Relaxed structures: Fm-3m NbC(100) on I4/mmm Y2BiO2(101)

11 cells of NbC(100) on 4 of Y2BiO2(101), with [013] along [1-1-1]; the film is strained by +2.3% and −4.6% in the plane and +0.6% along its normal. The learned potential PET-MAD placed the film on the substrate, for up to three pairs of terminations. DFT then relaxed up to 6 Å on each side of the interface, with the rest of the substrate held and the rest of the film rigid, and the same atoms of each slab alone.

The interface (16 Bi, 66 C, 66 Nb, 32 O and 32 Y atoms), relaxed in r2SCAN+rVV10:
212
Lattice="1.9276 6.9724 0 -13.4931 6.9724 0 0 0 40.32" pbc="T T F"
O -0.004 0.624 6.506
O -9.642 7.597 6.506
O -5.787 7.597 6.506
O -1.931 7.597 6.506
Y -1.932 1.561 6.958
Y -11.57 8.534 6.958
Y -7.714 8.534 6.958
Y -3.859 8.534 6.958
Y -9.641 6.002 8.148
Y -5.786 6.002 8.148
Y -1.93 6.002 8.148
Y -11.568 12.975 8.148
O -11.569 7.028 8.422
O -7.714 7.028 8.422
O -3.858 7.028 8.422
O -0.003 7.028 8.422
Bi -3.868 3.346 9.047
Bi -0.013 3.346 9.047
Bi -9.651 10.319 9.047
Bi -5.796 10.319 9.047
O -9.64 6.5 10.267
O -5.785 6.5 10.267
O -1.93 6.5 10.267
O -11.567 13.472 10.267
Y -11.568 7.558 10.662
Y -7.713 7.558 10.662
Y -3.858 7.558 10.662
Y -0.003 7.558 10.662
Y -5.783 4.825 11.801
Y -1.928 4.825 11.801
Y -11.566 11.798 11.801
Y -7.71 11.798 11.801
O -7.71 5.884 12.105
O -3.855 5.884 12.105
O 0 5.884 12.105
O -9.638 12.857 12.105
Bi -3.855 2.132 13.032
Bi 0 2.132 13.032
Bi -9.638 9.104 13.032
Bi -5.783 9.104 13.032
O -9.638 5.351 13.958
O -5.783 5.351 13.958
O -1.928 5.351 13.958
O -11.566 12.324 13.958
Y -11.566 6.41 14.263
Y -7.71 6.41 14.263
Y -3.855 6.41 14.263
Y 0 6.41 14.263
Y -7.687 10.755 15.53
Y -5.755 3.79 15.562
Y -1.955 3.793 15.574
Y -11.606 10.761 15.587
O -7.67 4.844 15.844
O -0.038 4.857 15.829
O -9.654 11.782 15.803
O -3.852 4.892 15.868
Bi -0.024 1.196 16.539
Bi -5.765 8.13 16.637
Bi -1.937 8.186 16.573
Bi -9.604 8.132 16.658
O -7.678 11.36 17.666
O -5.703 4.252 17.776
O -1.965 4.283 17.788
O -11.673 11.354 17.775
Y -9.658 12.386 17.915
Y -7.646 5.371 18.017
Y -0.086 5.483 17.958
Y -3.853 5.424 18.05
Y -7.737 9.978 19.308
O -9.608 11.013 19.544
Y -5.735 2.999 19.581
Bi -1.833 7.444 19.572
Bi 0.134 0.526 19.653
Y -1.92 3.134 19.708
Bi -5.826 7.376 19.696
O -5.768 10.887 19.673
Bi -10.042 7.56 19.809
Y -11.662 10.413 19.789
O -0.176 4.405 19.957
O -3.833 4.149 20.074
C -1.896 2.947 22.305
Nb -3.693 4.256 22.384
C -2.439 6.119 22.397
C -3.019 9.308 22.367
C -12.354 10.543 22.398
C -8.404 4.858 22.522
Nb -0.614 4.853 22.45
C -5.441 5.49 22.468
C 0.551 6.749 22.462
C -11.878 7.379 22.516
C -8.89 8.025 22.537
Nb -1.232 8.02 22.538
C -5.969 8.685 22.538
C -9.418 11.193 22.482
Nb -0.131 1.652 22.588
Nb -10.136 6.091 22.644
Nb -7.187 6.765 22.649
Nb -4.223 7.414 22.578
Nb -11.147 12.481 22.636
Nb -6.699 3.617 22.671
Nb -10.617 9.249 22.68
Nb -7.693 9.933 22.745
C -0.679 4.855 24.643
C -0.163 1.688 24.714
Nb -1.914 2.978 24.661
C -6.635 3.588 24.741
C -3.656 4.224 24.65
Nb -2.443 6.095 24.695
C -7.154 6.754 24.75
Nb 0.523 6.759 24.734
C -4.173 7.393 24.698
C -1.21 8.025 24.68
Nb -2.934 9.304 24.722
Nb -12.426 10.559 24.729
C -11.203 12.466 24.726
Nb -8.392 4.885 24.833
Nb -5.387 5.481 24.754
C -10.149 6.121 24.761
Nb -11.892 7.394 24.792
Nb -8.922 8.004 24.831
Nb -5.929 8.631 24.812
C -10.671 9.291 24.767
C -7.688 9.925 24.785
Nb -9.448 11.208 24.822
Nb -0.172 1.692 26.941
Nb -3.65 4.216 26.944
Nb -0.681 4.861 26.933
Nb -4.176 7.38 26.947
Nb -1.213 8.021 26.927
C -1.909 2.956 26.97
Nb -6.629 3.585 26.969
C -8.386 4.853 27.039
C -5.404 5.484 27.008
Nb -10.141 6.127 26.993
C -2.43 6.118 26.98
Nb -7.155 6.751 26.981
C 0.539 6.757 26.995
C -11.905 7.392 27.022
C -8.917 8.024 27.037
C -5.931 8.658 27.027
Nb -10.682 9.292 26.975
C -2.953 9.293 26.986
Nb -7.691 9.922 26.995
C -12.43 10.561 26.997
C -9.447 11.194 27.032
Nb -11.201 12.468 26.965
C -0.155 1.685 29.235
Nb -1.908 2.953 29.235
C -6.639 3.587 29.235
C -3.66 4.221 29.235
Nb -8.391 4.854 29.235
C -0.681 4.855 29.235
Nb -5.412 5.488 29.235
C -10.144 6.122 29.235
Nb -2.433 6.122 29.235
C -7.165 6.756 29.235
Nb 0.546 6.756 29.235
Nb -11.896 7.39 29.235
C -4.186 7.39 29.235
Nb -8.917 8.024 29.235
C -1.207 8.024 29.235
Nb -5.938 8.658 29.235
C -10.669 9.291 29.235
Nb -2.959 9.291 29.235
C -7.69 9.925 29.235
Nb -12.422 10.559 29.235
Nb -9.443 11.193 29.235
C -11.195 12.461 29.235
Nb -0.156 1.685 31.437
Nb -6.64 3.586 31.437
Nb -3.661 4.22 31.437
Nb -0.682 4.854 31.437
Nb -10.145 6.122 31.437
Nb -7.166 6.756 31.437
Nb -4.187 7.389 31.437
Nb -1.208 8.023 31.437
Nb -10.67 9.291 31.437
Nb -7.691 9.925 31.437
Nb -11.196 12.46 31.437
C -1.907 2.953 31.496
C -8.391 4.854 31.496
C -5.412 5.488 31.496
C -2.433 6.122 31.496
C 0.546 6.756 31.496
C -11.896 7.39 31.496
C -8.917 8.024 31.496
C -5.938 8.657 31.496
C -2.959 9.291 31.496
C -12.421 10.559 31.496
C -9.442 11.193 31.496
Nb -1.905 2.956 33.574
Nb -8.389 4.857 33.574
Nb -5.41 5.491 33.574
Nb -2.431 6.125 33.574
Nb 0.548 6.759 33.574
Nb -11.893 7.393 33.574
Nb -8.914 8.027 33.574
Nb -5.935 8.66 33.574
Nb -2.956 9.294 33.574
Nb -12.419 10.562 33.574
Nb -9.44 11.196 33.574
C -0.152 1.686 33.799
C -6.636 3.587 33.799
C -3.657 4.221 33.799
C -0.678 4.855 33.799
C -10.141 6.123 33.799
C -7.162 6.757 33.799
C -4.183 7.39 33.799
C -1.204 8.024 33.799
C -10.667 9.292 33.799
C -7.688 9.926 33.799
C -11.192 12.461 33.799

The strained slab of Fm-3m NbC(100) alone (66 C and 66 Nb atoms), relaxed in r2SCAN+rVV10:
132
Lattice="1.9276 6.9724 0 -13.4931 6.9724 0 0 0 25.6" pbc="T T F"
C -1.924 2.942 7.134
C -8.408 4.843 7.134
C -5.429 5.477 7.134
C -2.45 6.111 7.134
C 0.529 6.745 7.134
C -11.913 7.379 7.134
C -8.934 8.013 7.133
C -5.955 8.647 7.134
C -2.976 9.28 7.134
C -12.438 10.548 7.134
C -9.459 11.182 7.134
Nb -0.172 1.674 7.325
Nb -6.656 3.576 7.325
Nb -3.677 4.21 7.325
Nb -0.698 4.843 7.325
Nb -10.16 6.111 7.325
Nb -7.181 6.745 7.325
Nb -4.202 7.379 7.325
Nb -1.223 8.013 7.325
Nb -10.686 9.28 7.325
Nb -7.707 9.914 7.325
Nb -11.212 12.45 7.325
C -0.172 1.674 9.403
C -6.656 3.576 9.403
C -3.677 4.21 9.403
C -0.698 4.844 9.403
C -10.161 6.111 9.403
C -7.181 6.745 9.403
C -4.202 7.379 9.403
C -1.223 8.013 9.403
C -10.686 9.28 9.403
C -7.707 9.914 9.403
C -11.212 12.45 9.403
Nb -1.924 2.942 9.48
Nb -8.408 4.844 9.48
Nb -5.429 5.477 9.48
Nb -2.45 6.111 9.48
Nb 0.529 6.745 9.48
Nb -11.912 7.379 9.48
Nb -8.934 8.013 9.48
Nb -5.955 8.646 9.48
Nb -2.976 9.281 9.48
Nb -12.439 10.548 9.48
Nb -9.46 11.182 9.48
Nb -0.172 1.674 11.653
C -1.924 2.942 11.708
Nb -6.656 3.576 11.653
Nb -3.677 4.209 11.653
C -8.408 4.843 11.708
Nb -0.698 4.843 11.654
C -5.429 5.477 11.708
Nb -10.161 6.111 11.654
C -2.45 6.111 11.708
Nb -7.182 6.745 11.653
C 0.529 6.745 11.708
C -11.913 7.379 11.708
Nb -4.203 7.379 11.654
C -8.934 8.013 11.708
Nb -1.224 8.012 11.654
C -5.955 8.646 11.708
Nb -10.686 9.28 11.653
C -2.976 9.28 11.708
Nb -7.707 9.914 11.654
C -12.439 10.548 11.708
C -9.46 11.182 11.708
Nb -11.212 12.449 11.654
C -0.172 1.674 13.931
Nb -1.924 2.942 13.931
C -6.656 3.576 13.931
C -3.677 4.21 13.931
Nb -8.408 4.843 13.931
C -0.698 4.843 13.931
Nb -5.429 5.477 13.931
C -10.16 6.111 13.931
Nb -2.45 6.111 13.931
C -7.181 6.745 13.931
Nb 0.529 6.745 13.931
Nb -11.913 7.379 13.931
C -4.202 7.379 13.931
Nb -8.934 8.013 13.931
C -1.223 8.013 13.931
Nb -5.955 8.646 13.931
C -10.686 9.28 13.931
Nb -2.976 9.28 13.931
C -7.707 9.914 13.931
Nb -12.438 10.548 13.931
Nb -9.459 11.182 13.931
C -11.212 12.45 13.931
Nb -0.173 1.674 16.133
Nb -6.657 3.575 16.133
Nb -3.678 4.209 16.133
Nb -0.699 4.843 16.133
Nb -10.161 6.111 16.133
Nb -7.182 6.744 16.133
Nb -4.203 7.378 16.133
Nb -1.224 8.012 16.133
Nb -10.687 9.28 16.133
Nb -7.708 9.914 16.133
Nb -11.213 12.449 16.133
C -1.924 2.942 16.192
C -8.407 4.843 16.192
C -5.428 5.477 16.192
C -2.45 6.111 16.192
C 0.529 6.745 16.192
C -11.912 7.379 16.192
C -8.933 8.012 16.192
C -5.954 8.646 16.192
C -2.975 9.28 16.192
C -12.438 10.548 16.192
C -9.459 11.182 16.192
Nb -1.922 2.945 18.269
Nb -8.405 4.846 18.269
Nb -5.426 5.48 18.269
Nb -2.447 6.114 18.269
Nb 0.532 6.748 18.269
Nb -11.91 7.382 18.269
Nb -8.931 8.015 18.269
Nb -5.952 8.649 18.269
Nb -2.973 9.283 18.269
Nb -12.436 10.551 18.269
Nb -9.457 11.185 18.269
C -0.169 1.675 18.494
C -6.653 3.576 18.494
C -3.674 4.21 18.494
C -0.695 4.844 18.494
C -10.158 6.112 18.494
C -7.178 6.745 18.494
C -4.199 7.379 18.494
C -1.22 8.013 18.494
C -10.683 9.281 18.494
C -7.704 9.915 18.494
C -11.209 12.45 18.494

The interface (16 Bi, 66 C, 66 Nb, 32 O and 32 Y atoms), relaxed in r2SCAN+rVV10:
212
Lattice="1.9276 6.9724 0 -13.4931 6.9724 0 0 0 40.32" pbc="T T F"
Bi -3.864 3.973 6.746
Bi -0.009 3.973 6.746
Bi -9.646 10.945 6.746
Bi -5.791 10.945 6.746
O -0.005 0.376 6.893
O -9.643 7.349 6.893
O -5.787 7.349 6.893
O -1.932 7.349 6.893
Y -1.935 1.336 7.163
Y -11.573 8.308 7.163
Y -7.718 8.308 7.163
Y -3.863 8.308 7.163
Y -9.642 5.921 8.553
Y -5.787 5.921 8.553
Y -1.931 5.921 8.553
Y -11.569 12.894 8.553
O -11.568 6.997 8.874
O -7.713 6.997 8.874
O -3.858 6.997 8.874
O -0.003 6.997 8.874
Bi -3.851 3.166 9.757
Bi 0.005 3.166 9.757
Bi -9.633 10.138 9.757
Bi -5.778 10.138 9.757
O -9.64 6.437 10.735
O -5.785 6.437 10.735
O -1.929 6.437 10.735
O -11.568 13.41 10.735
Y -11.57 7.497 11.05
Y -7.714 7.497 11.05
Y -3.859 7.497 11.05
Y -0.004 7.497 11.05
Y -5.783 4.825 12.269
Y -1.928 4.825 12.269
Y -11.566 11.798 12.269
Y -7.71 11.798 12.269
O -7.71 5.884 12.574
O -3.855 5.884 12.574
O 0 5.884 12.574
O -9.638 12.857 12.574
Bi -3.855 2.132 13.5
Bi 0 2.132 13.5
Bi -9.638 9.104 13.5
Bi -5.783 9.104 13.5
O -9.638 5.351 14.426
O -5.783 5.351 14.426
O -1.928 5.351 14.426
O -11.566 12.324 14.426
Y -11.566 6.41 14.731
Y -7.71 6.41 14.731
Y -3.855 6.41 14.731
Y 0 6.41 14.731
Y -5.761 3.694 15.908
Y -1.913 3.693 15.886
Y -11.572 10.703 15.925
Y -7.745 10.705 15.97
O -7.71 4.705 16.301
O -3.843 4.738 16.291
O -0.01 4.785 16.254
O -9.648 11.779 16.281
Bi 0.192 0.998 17.359
Bi -2.039 7.789 17.418
Bi -6.073 7.854 17.483
Bi -9.418 7.971 17.552
O -1.873 4.113 18.091
O -11.616 11.287 18.08
O -5.695 4.123 18.152
O -7.808 11.367 18.2
Y -7.659 5.148 18.434
Y -0.042 5.299 18.38
Y -9.734 12.42 18.39
Y -3.771 5.084 18.469
Y -1.771 2.406 19.5
Y -3.818 9.416 19.494
Y -11.599 9.698 19.609
Y -7.895 9.846 19.692
O -5.791 10.366 19.731
O -3.65 3.335 20.028
O -0.022 3.725 20.028
O -9.925 11.032 20.084
C -1.311 1.888 22.05
C 1.187 5.699 22.14
C -11.743 9.485 22.121
Nb -0.04 3.827 22.18
C -1.833 5.088 22.181
C -11.24 6.331 22.18
C -8.264 6.954 22.207
C -5.301 7.62 22.221
C -2.376 8.239 22.192
Nb -10.452 11.409 22.239
Nb -3.122 3.21 22.278
C -4.837 4.455 22.278
Nb -13.031 7.554 22.327
C -8.707 10.107 22.27
Nb -3.576 6.373 22.425
Nb -0.612 6.969 22.353
Nb -10.009 8.163 22.41
C -5.817 10.784 22.409
Nb -9.442 5.084 22.476
Nb -6.519 5.714 22.474
Nb -7.031 8.82 22.546
Nb -4.131 9.508 22.559
Nb -1.267 1.953 24.447
C -0.044 3.802 24.443
C -0.564 6.967 24.436
C -13.026 7.606 24.421
Nb -11.782 9.548 24.45
C -3.025 3.166 24.487
Nb -1.806 5.02 24.507
C -9.509 5.076 24.538
C -6.523 5.701 24.547
Nb 1.176 5.651 24.485
Nb -11.286 6.315 24.55
C -3.534 6.343 24.5
C -10.049 8.23 24.489
C -10.559 11.408 24.463
Nb -4.757 4.433 24.591
Nb -8.281 6.978 24.622
Nb -5.298 7.576 24.637
Nb -2.296 8.259 24.563
C -7.059 8.869 24.583
C -4.076 9.501 24.585
Nb -8.827 10.15 24.561
Nb -5.832 10.791 24.648
C -1.267 1.898 26.746
Nb -3.009 3.163 26.736
Nb -0.043 3.797 26.716
Nb -3.545 6.323 26.748
Nb -0.565 6.966 26.71
Nb -13.019 7.611 26.7
Nb -10.043 8.251 26.733
Nb -10.572 11.406 26.73
C -4.77 4.434 26.81
Nb -9.523 5.073 26.77
C -1.789 5.069 26.771
Nb -6.533 5.7 26.78
C 1.177 5.703 26.754
C -11.273 6.34 26.781
C -8.291 6.97 26.815
C -5.298 7.603 26.823
C -2.313 8.232 26.79
Nb -7.057 8.872 26.779
C -11.793 9.504 26.756
Nb -4.063 9.508 26.78
C -8.815 10.14 26.797
C -5.83 10.773 26.84
Nb -1.272 1.9 29.019
C -3.025 3.167 29.019
C -0.046 3.801 29.019
Nb -4.777 4.435 29.019
C -9.508 5.069 29.019
Nb -1.798 5.069 29.019
C -6.529 5.703 29.019
Nb 1.181 5.703 29.019
Nb -11.261 6.337 29.019
C -3.55 6.337 29.019
Nb -8.282 6.971 29.019
C -0.571 6.971 29.019
C -13.013 7.604 29.019
Nb -5.303 7.604 29.019
C -10.034 8.238 29.019
Nb -2.324 8.238 29.019
C -7.055 8.872 29.019
Nb -11.787 9.506 29.019
C -4.076 9.506 29.019
Nb -8.808 10.14 29.019
Nb -5.828 10.774 29.019
C -10.56 11.408 29.019
Nb -3.026 3.167 31.221
Nb -0.047 3.801 31.221
Nb -9.509 5.068 31.221
Nb -6.53 5.702 31.221
Nb -3.551 6.336 31.221
Nb -0.572 6.97 31.221
Nb -13.014 7.604 31.221
Nb -10.035 8.238 31.221
Nb -7.056 8.872 31.221
Nb -4.077 9.505 31.221
Nb -10.561 11.407 31.221
C -1.272 1.9 31.28
C -4.777 4.435 31.28
C -1.798 5.069 31.28
C 1.181 5.703 31.28
C -11.26 6.337 31.28
C -8.281 6.97 31.28
C -5.302 7.604 31.28
C -2.323 8.238 31.28
C -11.786 9.506 31.28
C -8.807 10.14 31.28
C -5.828 10.774 31.28
Nb -1.27 1.903 33.358
Nb -4.774 4.438 33.358
Nb -1.795 5.072 33.358
Nb 1.184 5.706 33.358
Nb -11.258 6.34 33.358
Nb -8.279 6.973 33.358
Nb -5.3 7.607 33.358
Nb -2.321 8.241 33.358
Nb -11.784 9.509 33.358
Nb -8.805 10.143 33.358
Nb -5.826 10.777 33.358
C -3.022 3.168 33.583
C -0.043 3.802 33.583
C -9.506 5.069 33.583
C -6.527 5.703 33.583
C -3.548 6.337 33.583
C -0.569 6.971 33.583
C -13.01 7.605 33.583
C -10.031 8.239 33.583
C -7.052 8.873 33.583
C -4.073 9.506 33.583
C -10.557 11.408 33.583

The interface (16 Bi, 66 C, 66 Nb, 32 O and 32 Y atoms), relaxed in r2SCAN+rVV10:
212
Lattice="1.9276 6.9724 0 -13.4931 6.9724 0 0 0 40.32" pbc="T T F"
O -11.566 6.401 6.613
O -7.711 6.401 6.613
O -3.856 6.401 6.613
O -0.001 6.401 6.613
Y -9.637 5.435 6.67
Y -5.781 5.435 6.67
Y -1.926 5.435 6.67
Y -11.564 12.407 6.67
Bi -3.859 2.951 7.934
Bi -0.004 2.951 7.934
Bi -9.641 9.923 7.934
Bi -5.786 9.923 7.934
O -9.639 6.26 8.592
O -5.784 6.26 8.592
O -1.928 6.26 8.592
O -11.566 13.233 8.592
Y -11.568 7.319 8.754
Y -7.713 7.319 8.754
Y -3.858 7.319 8.754
Y -0.003 7.319 8.754
Y -5.783 4.755 10.244
Y -1.928 4.755 10.244
Y -11.566 11.728 10.244
Y -7.711 11.728 10.244
O -7.711 5.885 10.463
O -3.856 5.885 10.463
O -0.001 5.885 10.463
O -9.639 12.857 10.463
Bi -3.855 2.132 11.414
Bi 0 2.132 11.414
Bi -9.638 9.104 11.414
Bi -5.783 9.104 11.414
O -9.638 5.351 12.34
O -5.783 5.351 12.34
O -1.928 5.351 12.34
O -11.566 12.324 12.34
Y -11.566 6.41 12.645
Y -7.71 6.41 12.645
Y -3.855 6.41 12.645
Y 0 6.41 12.645
Y -5.783 3.76 13.888
Y -1.928 3.76 13.888
Y -11.566 10.732 13.888
Y -7.71 10.732 13.888
O -7.71 4.819 14.193
O -3.855 4.819 14.193
O 0 4.819 14.193
O -9.638 11.791 14.193
Bi -1.903 8.134 14.928
Bi -9.651 8.096 15.007
Bi -5.864 8.103 14.952
Bi 0.1 1.139 15.093
O -5.749 4.315 16.038
O -1.948 4.315 16.045
O -11.602 11.319 16.068
O -7.693 11.304 16.065
Y -7.679 5.37 16.328
Y -3.847 5.453 16.271
Y -0.037 5.481 16.26
Y -9.642 12.344 16.317
Y -7.671 9.701 17.636
Y -3.753 9.773 17.707
Y -1.951 2.9 17.827
Y -11.702 9.949 17.835
O -3.845 3.946 17.896
O -0.122 4.034 17.921
O -5.686 10.722 17.85
O -9.645 10.751 17.884
Bi -13.331 7.28 18.445
Bi -2.096 7.301 18.646
Bi -6.076 7.162 18.977
Bi -9.338 7.132 19.227
O -7.628 10.39 19.668
Y -3.91 4.938 19.842
Y -0.116 5.113 19.802
O -11.722 10.972 19.808
Y -7.631 4.391 19.935
Y -9.532 11.371 19.918
O -5.566 3.487 20.043
O -1.978 3.912 20.1
C -3.352 2.05 22.312
Nb -5.234 3.271 22.315
Nb -2.105 3.901 22.336
C -3.893 5.228 22.28
C -0.84 5.858 22.288
C -4.431 8.396 22.345
C -0.329 2.69 22.384
C -6.929 4.607 22.373
Nb -2.602 7.163 22.427
C -7.402 7.78 22.42
C -10.835 10.313 22.433
C -7.936 10.974 22.398
C -11.376 13.476 22.38
Nb -5.643 6.557 22.483
C -10.376 7.164 22.455
Nb 0.381 7.767 22.525
Nb 0.956 4.567 22.605
Nb -8.637 5.962 22.595
Nb -12.097 8.404 22.593
Nb -9.163 9.015 22.598
Nb -6.261 9.616 22.602
Nb -9.616 12.296 22.725
Nb -3.348 2.103 24.621
C -5.114 3.327 24.578
C -2.131 3.965 24.591
Nb -6.849 4.598 24.639
Nb -3.881 5.196 24.564
Nb -0.923 5.846 24.626
C -5.617 6.498 24.615
C -2.646 7.131 24.566
C 0.317 7.774 24.614
Nb -0.389 2.725 24.687
C 0.857 4.61 24.68
C -8.599 5.876 24.697
Nb -7.378 7.758 24.737
C -12.117 8.42 24.676
Nb -4.375 8.407 24.661
C -9.126 9.046 24.692
C -6.151 9.664 24.671
Nb -7.898 10.944 24.749
C -9.654 12.233 24.749
Nb -10.348 7.163 24.776
Nb -10.869 10.308 24.755
Nb -11.43 13.5 24.754
Nb -2.646 7.14 26.85
C -3.356 2.072 26.904
C -0.381 2.709 26.933
Nb -5.104 3.331 26.872
Nb -2.137 3.975 26.868
C -6.846 4.602 26.924
Nb 0.842 4.608 26.89
C -3.876 5.235 26.897
Nb -8.595 5.868 26.906
C -0.905 5.874 26.908
Nb -5.612 6.496 26.866
Nb 0.321 7.787 26.866
Nb -12.117 8.42 26.906
C -4.395 8.402 26.918
Nb -9.128 9.045 26.92
Nb -6.146 9.669 26.89
Nb -9.663 12.212 26.93
C -10.358 7.145 26.973
C -7.371 7.77 26.953
C -10.888 10.313 26.966
C -7.901 10.945 26.961
C -11.417 13.484 26.954
Nb -3.349 2.072 29.163
Nb -0.37 2.706 29.163
C -5.101 3.34 29.163
C -2.123 3.974 29.163
Nb -6.854 4.607 29.163
C 0.856 4.607 29.163
Nb -3.875 5.241 29.163
C -8.606 5.875 29.163
Nb -0.896 5.875 29.163
C -5.627 6.509 29.163
Nb -10.359 7.143 29.163
C -2.648 7.143 29.163
Nb -7.38 7.777 29.163
C 0.331 7.777 29.163
C -12.111 8.411 29.163
Nb -4.401 8.411 29.163
C -9.132 9.044 29.163
C -6.153 9.678 29.163
Nb -10.884 10.312 29.163
Nb -7.905 10.946 29.163
C -9.658 12.214 29.163
Nb -11.41 13.481 29.163
C -3.349 2.072 31.424
C -0.37 2.706 31.424
Nb -5.102 3.339 31.365
Nb -2.123 3.973 31.365
C -6.853 4.607 31.424
Nb 0.855 4.607 31.365
C -3.874 5.241 31.424
Nb -8.607 5.875 31.365
C -0.895 5.875 31.424
Nb -5.628 6.508 31.365
C -10.358 7.143 31.424
Nb -2.649 7.142 31.365
C -7.379 7.776 31.424
Nb 0.33 7.776 31.365
Nb -12.112 8.41 31.365
C -4.4 8.41 31.424
Nb -9.133 9.044 31.365
Nb -6.154 9.678 31.365
C -10.884 10.312 31.424
C -7.905 10.946 31.424
Nb -9.659 12.213 31.365
C -11.409 13.481 31.424
Nb -3.346 2.075 33.502
Nb -0.368 2.709 33.502
Nb -6.851 4.61 33.502
Nb -3.872 5.244 33.502
Nb -0.893 5.878 33.502
Nb -10.356 7.146 33.502
Nb -7.377 7.779 33.502
Nb -4.398 8.413 33.502
Nb -10.882 10.315 33.502
Nb -7.903 10.949 33.502
Nb -11.407 13.484 33.502
C -5.099 3.34 33.727
C -2.12 3.974 33.727
C 0.859 4.608 33.727
C -8.603 5.876 33.727
C -5.624 6.509 33.727
C -2.645 7.143 33.727
C 0.334 7.777 33.727
C -12.108 8.411 33.727
C -9.129 9.045 33.727
C -6.15 9.679 33.727
C -9.655 12.214 33.727
